Relaxed structures from a DFT study of O on Te's site at the perfect screw dislocation in CdTe (F-43m)

They can include metastable forms and reference structures, such as a clean host or a free molecule. Learned potentials proposed many of the starting structures, and made any amorphous part.

The defect in the dipole's cell (Cd288OTe287), relaxed in r2SCAN:
576
Lattice="24.4714 -22.6404 2.3182 23.7863 22.6404 -2.3204 0 0 18.5481" pbc="T T T"
Cd 33.031 11.841 -0.897
Cd 16.904 11.852 -0.92
Te 16.906 14.711 -0.913
Cd 30.347 8.053 -0.775
Te 27.674 7.097 -0.651
Cd 22.298 7.978 -0.659
Te 22.304 10.816 -0.676
Te 30.352 10.892 -0.717
Cd 24.974 11.779 -0.626
Cd 19.61 15.513 -0.556
Te 24.965 14.614 -0.486
Cd 27.632 15.586 -0.523
Te 19.478 18.332 -0.328
Te 27.557 18.415 -0.242
Cd 22.149 19.308 -0.201
Te 2.259 -0.482 0.234
Cd 30.654 -3.258 0.34
Cd 4.917 0.503 0.283
Cd 45.006 0.3 0.364
Te 36.219 -4.142 0.466
Cd 14.457 -3.305 0.485
Te 42.346 -0.731 0.532
Te 10.296 -0.437 0.505
Te 4.888 3.33 0.549
Cd 7.554 4.289 0.747
Cd 39.81 4.177 0.82
Te 7.564 7.124 0.797
Cd 36.061 -6.981 0.858
Te 39.741 7.024 0.99
Cd 38.962 -3.911 1.136
Te 37.055 3.422 1.139
Cd 10.248 8.035 1.067
Cd 12.915 11.841 1.107
Cd 34.379 8.024 1.244
Te 12.941 3.261 1.279
Te 15.598 7.053 1.315
Cd 11.919 -6.968 1.407
Cd 12.919 0.423 1.394
Te 18.251 10.866 1.417
Te 34.37 10.87 1.395
Cd 15.623 4.208 1.518
Te 31.697 7.117 1.534
Cd 18.266 8.02 1.515
Te 9.246 -7.957 1.612
Cd 31.696 4.283 1.615
Cd 20.944 11.745 1.632
Cd 29 11.821 1.615
Te 11.931 -4.13 1.723
Te 20.986 3.262 1.729
Te 23.652 7.057 1.667
Cd 26.324 8.02 1.671
Te 26.328 10.858 1.687
Cd 36.732 0.768 1.774
Te 29.03 3.327 1.781
Cd 23.658 4.221 1.801
Te 20.945 14.579 1.755
Te 28.992 14.659 1.777
Cd 23.612 15.547 1.84
Te 18.353 -0.558 1.855
Te 34.263 -0.5 1.89
Cd 6.436 -3.243 1.98
Cd 21.014 0.428 1.984
Cd 29.075 0.499 2.035
Te 26.413 -0.477 2.086
Te 23.511 18.374 2.108
Cd 26.18 19.346 2.097
Te 23.911 -4.258 2.488
Cd 18.529 -3.344 2.521
Cd 26.58 -3.292 2.514
Te 6.273 -0.451 2.582
Te 46.482 -0.534 2.628
Cd 0.887 0.453 2.567
Te 32.104 -4.178 2.661
Cd 23.95 -18.465 2.839
Te 29.36 -7.977 2.843
Cd 23.963 -7.087 2.776
Te 15.874 -4.296 2.81
Cd 34.835 -3.219 2.758
Cd 8.92 0.529 2.828
Te 21.288 -19.478 2.919
Te 26.676 -11.789 2.94
Te 21.296 -8.057 2.854
Cd 40.948 0.37 2.888
Te 23.982 -15.619 2.965
Cd 26.65 -14.631 2.967
Cd 21.304 -10.892 2.98
Cd 29.35 -10.817 3.013
Cd 32.036 -7.013 2.975
Cd 18.632 -14.68 3.098
Cd 15.924 -7.119 3.108
Te 41.086 3.214 3.129
Te 8.913 3.354 3.075
Te 18.631 -11.842 3.153
Te 34.717 -11.763 3.23
Te 37.399 -7.96 3.235
Cd 38.411 8.013 3.335
Te 38.372 -0.684 3.383
Te 11.587 7.062 3.409
Cd 13.257 -10.818 3.511
Cd 35.683 4.34 3.514
Te 14.249 10.849 3.45
Cd 11.588 4.219 3.566
Te 35.706 7.156 3.587
Cd 14.262 8.007 3.618
Te 13.255 -7.975 3.682
Cd 16.92 11.781 3.746
Cd 33.035 11.841 3.739
Cd 40.07 -7.044 3.763
Te 39.971 -4.206 3.821
Te 14.309 -0.652 3.843
Te 19.612 7.046 3.846
Te 16.911 14.625 3.78
Te 16.954 3.222 3.865
Te 33.045 3.339 3.921
Cd 30.35 8.06 3.865
Te 30.354 10.898 3.922
Cd 7.883 -7.03 3.958
Cd 19.621 4.202 4.021
Te 27.678 7.098 3.987
Cd 22.293 7.98 3.976
Te 22.297 10.819 3.953
Cd 24.97 11.782 4.007
Cd 16.954 0.371 4.125
Te 25.012 3.296 4.132
Cd 27.68 4.261 4.098
Te 24.962 14.618 4.149
Cd 19.591 15.529 4.065
Cd 27.632 15.585 4.113
Cd 10.457 -3.184 4.176
Cd 33.001 0.506 4.24
Te 7.81 -4.191 4.258
Cd 42.649 -3.346 4.334
Te 22.386 -0.504 4.332
Te 19.504 18.353 4.349
Te 30.366 -0.468 4.4
Cd 25.052 0.464 4.38
Te 27.557 18.417 4.389
Cd 22.171 19.315 4.455
Te 27.961 -4.227 4.848
Cd 22.547 -3.316 4.784
Te 19.887 -4.291 4.853
Cd 30.645 -3.269 4.915
Te 2.261 -0.482 4.859
Cd 4.92 0.499 4.916
Cd 45.112 0.408 4.976
Te 25.335 -19.358 5.144
Te 25.319 -8.022 5.103
Cd 27.99 -7.057 5.143
Cd 14.457 -3.304 5.122
Te 42.456 -0.577 5.098
Te 10.296 -0.441 5.142
Cd 19.974 -18.476 5.249
Cd 28.002 -18.383 5.186
Cd 19.948 -7.116 5.167
Te 36.087 -4.155 5.245
Te 4.886 3.327 5.182
Te 28.009 -15.546 5.289
Cd 22.643 -14.667 5.287
Te 22.654 -11.827 5.295
Cd 25.324 -10.858 5.251
Te 33.383 -7.961 5.326
Te 19.973 -15.633 5.401
Cd 30.681 -14.585 5.42
Te 30.694 -11.747 5.351
Te 17.28 -8.058 5.419
Cd 7.552 4.282 5.381
Te 7.558 7.117 5.432
Cd 17.287 -10.893 5.482
Cd 33.374 -10.804 5.525
Cd 36.061 -7.006 5.53
Cd 39.749 4.22 5.465
Te 39.743 7.058 5.637
Cd 37.116 0.535 5.666
Cd 10.242 8.024 5.703
Cd 12.912 11.808 5.75
Te 14.604 -11.784 5.803
Te 37.054 3.356 5.775
Te 12.941 3.25 5.919
Cd 34.36 8.072 5.944
Cd 11.919 -6.965 6.046
Cd 12.919 0.413 6.033
Te 15.601 7.032 5.961
Te 18.27 10.821 6.074
Te 34.368 10.907 6.052
Cd 15.623 4.191 6.159
Cd 31.691 4.289 6.243
Te 31.69 7.125 6.178
Cd 18.276 7.981 6.158
Te 9.247 -7.955 6.25
Te 23.65 7.059 6.302
Cd 26.323 8.022 6.307
Te 26.323 10.862 6.323
Cd 20.948 11.751 6.266
Cd 28.997 11.824 6.255
Te 11.931 -4.128 6.366
Cd 38.569 -3.21 6.355
Te 20.982 3.271 6.362
Te 29.026 3.328 6.422
Cd 23.658 4.222 6.441
Te 20.941 14.587 6.378
Te 28.988 14.662 6.418
Te 18.355 -0.552 6.493
Te 34.469 -0.391 6.513
Cd 23.609 15.55 6.475
Cd 6.439 -3.245 6.615
Cd 21.016 0.435 6.621
Te 26.388 -0.48 6.73
Cd 29.039 0.501 6.703
Cd 26.203 19.35 6.737
Te 23.537 18.378 6.755
Te 23.903 -4.261 7.118
Cd 26.573 -3.295 7.133
Cd 18.534 -3.34 7.158
Te 6.275 -0.452 7.216
Te 46.514 -0.517 7.25
Cd 0.916 0.462 7.202
Te 31.963 -4.19 7.307
Cd 23.962 -7.089 7.409
Te 15.877 -4.291 7.447
Cd 34.594 -3.139 7.406
Cd 23.992 -18.425 7.478
Te 21.295 -8.055 7.488
Te 29.346 -7.979 7.483
Cd 41.073 0.36 7.473
Cd 8.923 0.528 7.465
Te 21.326 -19.397 7.553
Te 23.993 -15.588 7.603
Cd 26.662 -14.619 7.607
Te 26.671 -11.78 7.58
Cd 21.308 -10.89 7.615
Cd 32.026 -7.028 7.623
Cd 18.641 -14.671 7.734
Cd 29.343 -10.816 7.656
Cd 15.929 -7.113 7.747
Te 41.087 3.21 7.737
Te 8.912 3.352 7.711
Te 18.634 -11.834 7.789
Te 38.437 -0.645 7.839
Te 34.708 -11.776 7.867
Te 37.387 -7.993 7.889
Te 11.586 7.057 8.045
Cd 38.4 8.014 7.985
Cd 35.698 4.267 8.134
Te 14.254 10.835 8.093
Cd 13.265 -10.81 8.154
Cd 11.587 4.215 8.203
Te 35.715 7.102 8.228
Te 13.259 -7.968 8.321
Cd 14.263 7.996 8.259
Cd 40.043 -7.088 8.425
Cd 16.931 11.746 8.393
Cd 33.033 11.846 8.404
Te 16.932 14.583 8.426
Te 14.307 -0.652 8.485
Te 16.953 3.22 8.51
Te 19.614 7.039 8.501
Cd 30.347 8.059 8.511
Cd 7.882 -7.032 8.598
Te 33.035 3.361 8.56
Te 27.675 7.098 8.626
Cd 22.293 7.983 8.612
Te 22.295 10.823 8.591
Te 30.353 10.898 8.561
Cd 24.967 11.787 8.646
Te 39.977 -4.266 8.7
Cd 19.622 4.196 8.664
Cd 27.684 4.261 8.741
Cd 19.6 15.513 8.704
Cd 10.446 -3.184 8.82
Cd 16.953 0.369 8.766
Cd 33.061 0.532 8.816
Te 25.014 3.293 8.771
Te 24.955 14.625 8.789
Cd 27.626 15.592 8.753
Te 7.798 -4.191 8.904
Cd 42.639 -3.34 9.016
Te 22.384 -0.505 8.972
Te 30.408 -0.444 9.024
Cd 25.049 0.462 9.036
Te 19.544 18.338 8.991
Te 27.537 18.421 9.052
Cd 22.203 19.318 9.102
Cd 22.551 -3.318 9.421
Te 19.889 -4.293 9.491
Te 27.905 -4.228 9.491
Te 2.278 -0.476 9.498
Cd 30.564 -3.242 9.571
Cd 45.16 0.423 9.6
Cd 4.933 0.505 9.554
Te 25.306 -8.022 9.741
Te 42.506 -0.565 9.723
Te 25.351 -19.349 9.784
Cd 28.016 -18.377 9.826
Cd 19.948 -7.118 9.805
Cd 27.977 -7.058 9.78
Te 36.047 -4.138 9.831
Cd 14.459 -3.304 9.76
Te 10.29 -0.44 9.786
Te 4.895 3.332 9.823
Cd 19.969 -18.463 9.889
Te 28.014 -15.542 9.928
Cd 22.644 -14.662 9.928
Te 22.649 -11.823 9.935
Cd 25.319 -10.857 9.893
Te 19.973 -15.623 10.041
Te 30.694 -11.747 9.988
Te 33.381 -7.964 9.967
Cd 7.559 4.287 10.02
Cd 30.686 -14.584 10.058
Cd 17.286 -10.896 10.121
Te 17.28 -8.061 10.057
Cd 39.758 4.174 10.089
Te 7.562 7.121 10.071
Cd 33.374 -10.803 10.163
Cd 36.053 -6.969 10.159
Cd 37.014 0.412 10.268
Te 39.736 7.019 10.271
Cd 10.247 8.027 10.338
Te 14.602 -11.786 10.447
Te 37.076 3.245 10.377
Cd 12.908 11.826 10.375
Te 12.938 3.254 10.56
Te 15.599 7.041 10.609
Cd 34.385 8.021 10.59
Cd 11.922 -6.967 10.686
Cd 12.914 0.417 10.673
Te 18.265 10.832 10.746
Te 34.373 10.867 10.695
Cd 15.621 4.197 10.801
Te 31.694 7.125 10.821
Cd 18.274 7.99 10.808
Te 9.247 -7.952 10.894
Cd 31.698 4.291 10.894
Te 23.647 7.058 10.937
Cd 26.319 8.022 10.943
Cd 20.949 11.744 10.91
Cd 28.996 11.824 10.891
Te 11.932 -4.129 11
Te 20.983 3.262 11.002
Te 26.324 10.86 10.956
Te 20.946 14.581 11.021
Cd 38.544 -3.302 11.094
Te 18.351 -0.559 11.133
Te 34.419 -0.506 11.108
Te 29.033 3.328 11.066
Cd 23.655 4.221 11.075
Te 28.989 14.662 11.05
Cd 23.608 15.559 11.12
Cd 6.42 -3.242 11.263
Cd 21.012 0.426 11.261
Cd 29.085 0.497 11.343
Te 26.419 -0.473 11.371
Te 23.478 18.381 11.449
Cd 26.152 19.35 11.399
Te 23.896 -4.26 11.764
Cd 18.534 -3.347 11.797
Cd 26.562 -3.288 11.796
Cd 0.935 0.469 11.84
Te 31.906 -4.207 11.924
Te 46.536 -0.514 11.883
Te 6.267 -0.448 11.865
Cd 24 -18.419 12.114
Te 21.291 -8.058 12.129
Te 29.326 -7.991 12.119
Cd 23.958 -7.089 12.051
Te 15.877 -4.297 12.086
Cd 34.577 -3.29 12.084
Cd 41.122 0.354 12.089
Cd 8.916 0.533 12.109
Te 21.333 -19.387 12.187
Te 23.995 -15.583 12.242
Cd 26.666 -14.619 12.246
Te 26.668 -11.782 12.219
Cd 21.301 -10.893 12.256
Cd 29.342 -10.824 12.295
Cd 32 -7.036 12.251
Cd 18.626 -14.683 12.374
Te 18.628 -11.844 12.429
Cd 15.928 -7.12 12.386
Te 38.491 -0.696 12.38
Te 41.091 3.196 12.38
Te 8.913 3.359 12.353
Te 34.711 -11.774 12.503
Te 37.385 -7.983 12.518
Cd 38.398 7.979 12.621
Te 11.589 7.072 12.686
Te 14.249 10.869 12.732
Cd 13.26 -10.82 12.798
Cd 35.768 4.146 12.778
Cd 11.587 4.228 12.843
Te 35.735 7.005 12.864
Cd 14.26 8.025 12.901
Te 13.258 -7.977 12.962
Cd 33.032 11.841 13.028
Cd 40.07 -7.189 13.083
Te 14.306 -0.654 13.122
Te 16.954 3.218 13.147
Te 19.618 7.033 13.139
Cd 30.342 8.061 13.146
Cd 16.923 11.766 13.069
Te 16.921 14.613 13.134
Cd 7.88 -7.027 13.237
Te 33.065 3.337 13.191
Te 22.303 10.816 13.229
Te 30.35 10.899 13.197
Cd 19.623 4.19 13.301
Te 27.671 7.099 13.261
Cd 22.295 7.977 13.251
Cd 24.974 11.781 13.28
Cd 19.602 15.5 13.337
Cd 16.952 0.368 13.403
Cd 33.12 0.509 13.43
Te 25.009 3.293 13.407
Cd 27.676 4.263 13.372
Te 24.964 14.617 13.421
Cd 27.632 15.587 13.388
Te 40.038 -4.369 13.451
Te 7.807 -4.187 13.535
Cd 10.456 -3.181 13.451
Te 22.387 -0.509 13.609
Cd 42.693 -3.382 13.65
Te 30.453 -0.453 13.668
Cd 25.051 0.461 13.663
Te 19.398 18.31 13.733
Te 27.558 18.417 13.669
Cd 22.076 19.307 13.794
Te 19.887 -4.299 14.133
Te 27.923 -4.224 14.141
Cd 22.548 -3.321 14.07
Cd 30.593 -3.255 14.232
Te 2.255 -0.475 14.157
Cd 45.174 0.416 14.23
Cd 4.916 0.509 14.201
Te 36.178 -4.092 14.337
Te 42.533 -0.596 14.34
Te 25.356 -19.343 14.421
Te 25.307 -8.021 14.382
Cd 19.944 -7.126 14.446
Cd 27.978 -7.055 14.421
Cd 14.458 -3.306 14.397
Te 10.293 -0.439 14.421
Cd 19.971 -18.47 14.527
Cd 28.021 -18.371 14.465
Cd 25.317 -10.856 14.532
Te 4.897 3.339 14.465
Te 28.022 -15.537 14.567
Cd 22.64 -14.663 14.567
Te 22.646 -11.825 14.574
Te 30.706 -11.741 14.627
Te 33.383 -7.959 14.586
Te 19.97 -15.63 14.678
Cd 30.694 -14.577 14.699
Te 17.277 -8.075 14.696
Cd 36.019 -6.873 14.744
Cd 39.744 4.137 14.742
Cd 7.562 4.308 14.66
Te 7.587 7.146 14.71
Cd 17.28 -10.912 14.762
Cd 33.388 -10.796 14.802
Cd 37.22 0.139 14.937
Te 39.734 6.983 14.912
Te 37.121 3.053 15.024
Cd 10.27 8.085 14.974
Cd 12.969 11.978 14.999
Te 14.599 -11.817 15.084
Te 12.94 3.257 15.195
Te 15.601 7.044 15.239
Cd 34.385 8.017 15.183
Cd 11.919 -6.967 15.322
Cd 12.917 0.419 15.309
Te 34.371 10.86 15.316
Cd 15.621 4.2 15.436
Te 31.696 7.115 15.446
Cd 18.278 7.977 15.448
Te 18.283 10.818 15.38
Te 9.246 -7.957 15.528
Cd 31.693 4.278 15.503
Cd 20.964 11.746 15.547
Cd 28.995 11.823 15.529
Te 11.931 -4.13 15.637
Te 20.982 3.262 15.641
Te 23.649 7.056 15.577
Cd 26.32 8.022 15.581
Te 26.323 10.86 15.596
Te 29.028 3.324 15.693
Cd 23.655 4.22 15.713
Te 20.949 14.576 15.662
Te 28.99 14.661 15.689
Te 18.353 -0.559 15.768
Te 34.499 -0.429 15.763
Cd 23.613 15.536 15.753
Cd 6.436 -3.236 15.89
Cd 21.014 0.427 15.896
Cd 29.07 0.494 15.949
Te 26.412 -0.479 16.002
Te 23.528 18.364 16.033
Cd 26.192 19.348 16.011
Cd 39.357 -3.494 16.053
Te 23.907 -4.262 16.407
Cd 18.53 -3.346 16.434
Cd 26.576 -3.293 16.445
Cd 34.644 -3.216 16.461
Te 6.273 -0.446 16.497
Cd 0.877 0.446 16.496
Te 31.992 -4.198 16.579
Te 46.464 -0.528 16.562
Cd 23.957 -7.092 16.692
Te 15.875 -4.299 16.722
Cd 41.127 0.265 16.723
Cd 8.92 0.539 16.742
Te 21.331 -19.395 16.826
Cd 23.997 -18.421 16.751
Te 21.291 -8.065 16.768
Te 29.344 -7.978 16.757
Te 23.995 -15.585 16.879
Cd 26.665 -14.616 16.882
Te 26.674 -11.778 16.855
Cd 21.295 -10.902 16.896
Cd 29.347 -10.815 16.928
Cd 32.026 -7.037 16.877
Cd 43.742 4.138 16.852
Cd 18.623 -14.705 17.017
Cd 15.925 -7.122 17.021
Te 41.084 3.125 17.02
Te 8.917 3.364 16.987
Te 18.624 -11.863 17.069
Te 34.773 -11.706 17.137
Te 37.486 -7.802 17.108
Te 38.629 -1.015 17.086
Cd 38.393 7.985 17.242
Cd 35.724 4.157 17.282
Te 11.594 7.084 17.317
Te 14.247 10.896 17.345
Cd 13.258 -10.825 17.426
Cd 11.59 4.238 17.474
Te 35.725 7.016 17.463
Cd 14.264 8.046 17.521
Te 13.256 -7.982 17.595
Cd 40.132 -6.707 17.659
Te 14.308 -0.653 17.756
Te 16.954 3.219 17.781
Te 33.048 3.351 17.821
Te 19.621 7.033 17.78
Cd 7.881 -7.027 17.87
O 40.216 -4.467 17.933
Cd 19.623 4.191 17.941
Cd 16.953 0.369 18.038
Cd 33.058 0.534 18.022
Te 25.012 3.294 18.043
Cd 27.68 4.261 18.006
Cd 10.454 -3.179 18.087
Te 7.807 -4.187 18.17
Te 22.387 -0.508 18.244
Cd 42.261 -3.569 18.331
Te 30.423 -0.466 18.284
Cd 25.052 0.462 18.297
Cd 22.546 -3.319 18.703
Te 19.886 -4.298 18.768
Te 27.97 -4.219 18.779
Te 25.318 -8.021 19.018
Te 25.336 -19.361 19.062
Cd 28.003 -18.382 19.102
Cd 19.943 -7.124 19.082
Cd 27.989 -7.051 19.06
Te 28.016 -15.545 19.202
Cd 22.634 -14.676 19.205
Te 22.649 -11.835 19.21
Cd 25.318 -10.859 19.168
Te 33.396 -7.955 19.228
Te 19.966 -15.657 19.32
Cd 30.688 -14.58 19.331
Te 30.709 -11.741 19.258
Te 17.276 -8.072 19.331
Cd 17.277 -10.909 19.394
Cd 33.39 -10.8 19.429
Te 14.596 -11.812 19.716
